Relaxed surfaces of NbGa2 (Pnma)

Miller indices refer to the conventional cell with roughly a = 5.5 Å, b = 3.8 Å, c = 9.1 Å. A slab's termination, or an adsorbate's site, needn't be the most stable one. Unless it was free, the lattice is the bulk crystal's, which may come from another functional.

A (013) slab (32 Ga and 16 Nb atoms), relaxed in RPBE:
48
Lattice="5.6104 0 0 0 14.891 0 0 0 22.5076" pbc="T T F"
Ga 3.566 3.868 7.334
Ga 4.85 11.313 7.334
Ga 4.895 1.331 7.397
Ga 0.788 3.922 7.4
Ga 3.52 8.776 7.397
Ga 2.017 11.368 7.4
Ga 2.092 6.477 7.531
Ga 0.713 13.922 7.531
Nb 4.97 6.227 7.721
Nb 3.446 13.672 7.721
Nb 2.151 1.529 7.97
Nb 0.654 8.974 7.97
Ga 3.77 0.741 9.902
Nb 4.975 3.218 9.932
Ga 3.393 5.707 9.873
Ga 4.645 8.186 9.902
Nb 3.441 10.664 9.932
Ga 5.023 13.153 9.873
Ga 2.137 3.426 10.109
Ga 0.668 10.872 10.109
Ga 0.903 0.979 10.249
Nb 0.614 5.933 10.153
Ga 1.902 8.424 10.249
Nb 2.191 13.378 10.153
Ga 4.707 5.167 12.258
Ga 3.709 12.612 12.258
Nb 4.996 0.213 12.354
Ga 3.473 2.719 12.399
Nb 3.42 7.658 12.354
Ga 4.943 10.165 12.399
Ga 2.218 0.438 12.635
Nb 0.636 2.927 12.575
Ga 1.84 5.405 12.606
Ga 0.587 7.884 12.635
Nb 2.17 10.373 12.575
Ga 0.965 12.85 12.606
Nb 3.46 4.617 14.538
Nb 4.956 12.062 14.538
Nb 2.165 7.365 14.786
Nb 0.64 14.81 14.786
Ga 4.897 7.114 14.976
Ga 3.518 14.56 14.976
Ga 4.822 2.223 15.108
Ga 0.715 4.815 15.111
Ga 3.593 9.669 15.108
Ga 2.09 12.26 15.111
Ga 2.045 2.278 15.174
Ga 0.76 9.723 15.174

A (013) slab with H added as an adsorbate (64 Ga, 1 H and 32 Nb atoms), relaxed in RPBE with the first 48 atoms held:
97
Lattice="11.2209 0 0 0 14.891 0 0 0 22.5076" pbc="T T F"
Ga 4.895 1.331 6.147
Ga 10.506 1.331 6.147
Ga 0.788 3.922 6.15
Ga 3.566 3.868 6.084
Ga 6.399 3.922 6.15
Ga 9.176 3.868 6.084
Ga 3.52 8.776 6.147
Ga 9.131 8.776 6.147
Ga 4.85 11.313 6.084
Ga 10.461 11.313 6.084
Ga 2.017 11.368 6.15
Ga 7.628 11.368 6.15
Ga 2.092 6.477 6.281
Ga 7.703 6.477 6.281
Ga 0.713 13.922 6.281
Ga 6.323 13.922 6.281
Nb 4.97 6.227 6.471
Nb 10.581 6.227 6.471
Nb 3.446 13.672 6.471
Nb 9.056 13.672 6.471
Nb 2.151 1.529 6.72
Nb 7.761 1.529 6.72
Nb 0.654 8.974 6.72
Nb 6.265 8.974 6.72
Ga 3.393 5.707 8.623
Ga 9.003 5.707 8.623
Ga 5.023 13.153 8.623
Ga 10.633 13.153 8.623
Ga 3.77 0.741 8.652
Ga 9.381 0.741 8.652
Nb 4.975 3.218 8.682
Nb 10.585 3.218 8.682
Ga 4.645 8.186 8.652
Ga 10.256 8.186 8.652
Nb 3.441 10.664 8.682
Nb 9.051 10.664 8.682
Ga 2.137 3.426 8.859
Ga 7.748 3.426 8.859
Nb 0.614 5.933 8.903
Nb 6.225 5.933 8.903
Ga 0.668 10.872 8.859
Ga 6.278 10.872 8.859
Nb 2.191 13.378 8.903
Nb 7.801 13.378 8.903
Ga 0.903 0.979 8.999
Ga 6.514 0.979 8.999
Ga 1.902 8.424 8.999
Ga 7.512 8.424 8.999
Ga 4.707 5.158 11.01
Ga 10.316 5.159 11.009
Ga 3.71 12.591 11.01
Ga 9.326 12.603 11.002
Nb 4.987 0.197 11.106
Nb 10.59 0.203 11.102
Nb 3.42 7.646 11.098
Nb 9.033 7.649 11.104
Ga 4.949 10.134 11.145
Ga 10.561 10.157 11.148
Ga 3.473 2.711 11.158
Ga 9.079 2.706 11.151
Ga 2.196 0.44 11.345
Nb 0.63 2.922 11.333
Nb 6.241 2.916 11.334
Nb 2.182 10.359 11.334
Nb 7.785 10.361 11.323
Ga 6.549 12.835 11.319
Ga 7.812 0.43 11.408
Ga 1.837 5.399 11.361
Ga 7.457 5.388 11.35
Ga 0.591 7.875 11.388
Ga 6.201 7.869 11.385
Ga 0.978 12.848 11.37
Nb 3.458 4.607 13.291
Nb 9.069 4.601 13.29
Nb 10.578 12.045 13.285
Nb 4.986 12.105 13.318
Nb 2.173 7.368 13.537
Nb 7.775 7.357 13.535
Nb 0.637 14.814 13.527
Nb 6.196 14.765 13.567
Ga 4.895 7.115 13.731
Ga 10.511 7.098 13.73
Ga 7.801 12.21 13.729
Ga 9.132 14.549 13.736
Ga 3.44 14.608 13.651
Ga 4.817 2.228 13.913
Ga 10.423 2.217 13.866
Ga 2.027 2.29 13.922
Ga 7.639 2.254 13.931
Ga 0.714 4.815 13.87
Ga 6.323 4.806 13.856
Ga 9.227 9.635 13.855
Ga 0.771 9.719 13.921
Ga 3.591 9.708 13.908
Ga 6.369 9.705 13.942
Ga 2.097 12.264 13.921
H 5.543 13.3 14.714

A (013) slab with H added as an adsorbate (64 Ga, 1 H and 32 Nb atoms), relaxed in RPBE with the first 48 atoms held:
97
Lattice="11.2209 0 0 0 14.891 0 0 0 22.5076" pbc="T T F"
Ga 4.895 1.331 6.147
Ga 10.506 1.331 6.147
Ga 0.788 3.922 6.15
Ga 3.566 3.868 6.084
Ga 6.399 3.922 6.15
Ga 9.176 3.868 6.084
Ga 3.52 8.776 6.147
Ga 9.131 8.776 6.147
Ga 4.85 11.313 6.084
Ga 10.461 11.313 6.084
Ga 2.017 11.368 6.15
Ga 7.628 11.368 6.15
Ga 2.092 6.477 6.281
Ga 7.703 6.477 6.281
Ga 0.713 13.922 6.281
Ga 6.323 13.922 6.281
Nb 4.97 6.227 6.471
Nb 10.581 6.227 6.471
Nb 3.446 13.672 6.471
Nb 9.056 13.672 6.471
Nb 2.151 1.529 6.72
Nb 7.761 1.529 6.72
Nb 0.654 8.974 6.72
Nb 6.265 8.974 6.72
Ga 3.393 5.707 8.623
Ga 9.003 5.707 8.623
Ga 5.023 13.153 8.623
Ga 10.633 13.153 8.623
Ga 3.77 0.741 8.652
Ga 9.381 0.741 8.652
Nb 4.975 3.218 8.682
Nb 10.585 3.218 8.682
Ga 4.645 8.186 8.652
Ga 10.256 8.186 8.652
Nb 3.441 10.664 8.682
Nb 9.051 10.664 8.682
Ga 2.137 3.426 8.859
Ga 7.748 3.426 8.859
Nb 0.614 5.933 8.903
Nb 6.225 5.933 8.903
Ga 0.668 10.872 8.859
Ga 6.278 10.872 8.859
Nb 2.191 13.378 8.903
Nb 7.801 13.378 8.903
Ga 0.903 0.979 8.999
Ga 6.514 0.979 8.999
Ga 1.902 8.424 8.999
Ga 7.512 8.424 8.999
Ga 4.705 5.164 11.015
Ga 10.311 5.158 11.007
Ga 3.696 12.591 11.008
Ga 9.32 12.609 11.011
Nb 4.993 0.201 11.101
Nb 10.609 0.207 11.106
Ga 9.08 2.707 11.147
Nb 3.408 7.633 11.08
Nb 9.013 7.645 11.096
Ga 4.929 10.152 11.116
Ga 10.541 10.155 11.125
Ga 3.469 2.716 11.152
Nb 0.633 2.921 11.335
Nb 6.24 2.916 11.329
Nb 7.785 10.363 11.337
Ga 2.218 0.435 11.388
Ga 7.825 0.429 11.38
Ga 1.832 5.398 11.37
Ga 7.445 5.388 11.351
Ga 0.572 7.873 11.391
Ga 6.182 7.877 11.389
Nb 2.143 10.349 11.422
Ga 0.967 12.847 11.367
Ga 6.571 12.838 11.351
Nb 3.455 4.598 13.294
Nb 9.057 4.591 13.283
Nb 10.563 12.044 13.289
Nb 4.961 12.054 13.285
Nb 7.764 7.34 13.532
Nb 0.636 14.805 13.542
Nb 6.25 14.796 13.534
Nb 2.148 7.423 13.585
Ga 4.887 7.077 13.727
Ga 10.476 7.054 13.671
Ga 3.692 9.634 13.748
Ga 3.519 14.548 13.728
Ga 9.129 14.548 13.727
Ga 4.82 2.205 13.855
Ga 10.429 2.214 13.867
Ga 2.044 2.261 13.932
Ga 7.652 2.257 13.926
Ga 0.718 4.804 13.88
Ga 6.315 4.789 13.862
Ga 9.213 9.627 13.851
Ga 0.723 9.75 13.879
Ga 6.411 9.719 13.935
Ga 2.091 12.282 13.887
Ga 7.706 12.252 13.855
H 1.594 8.615 15.011
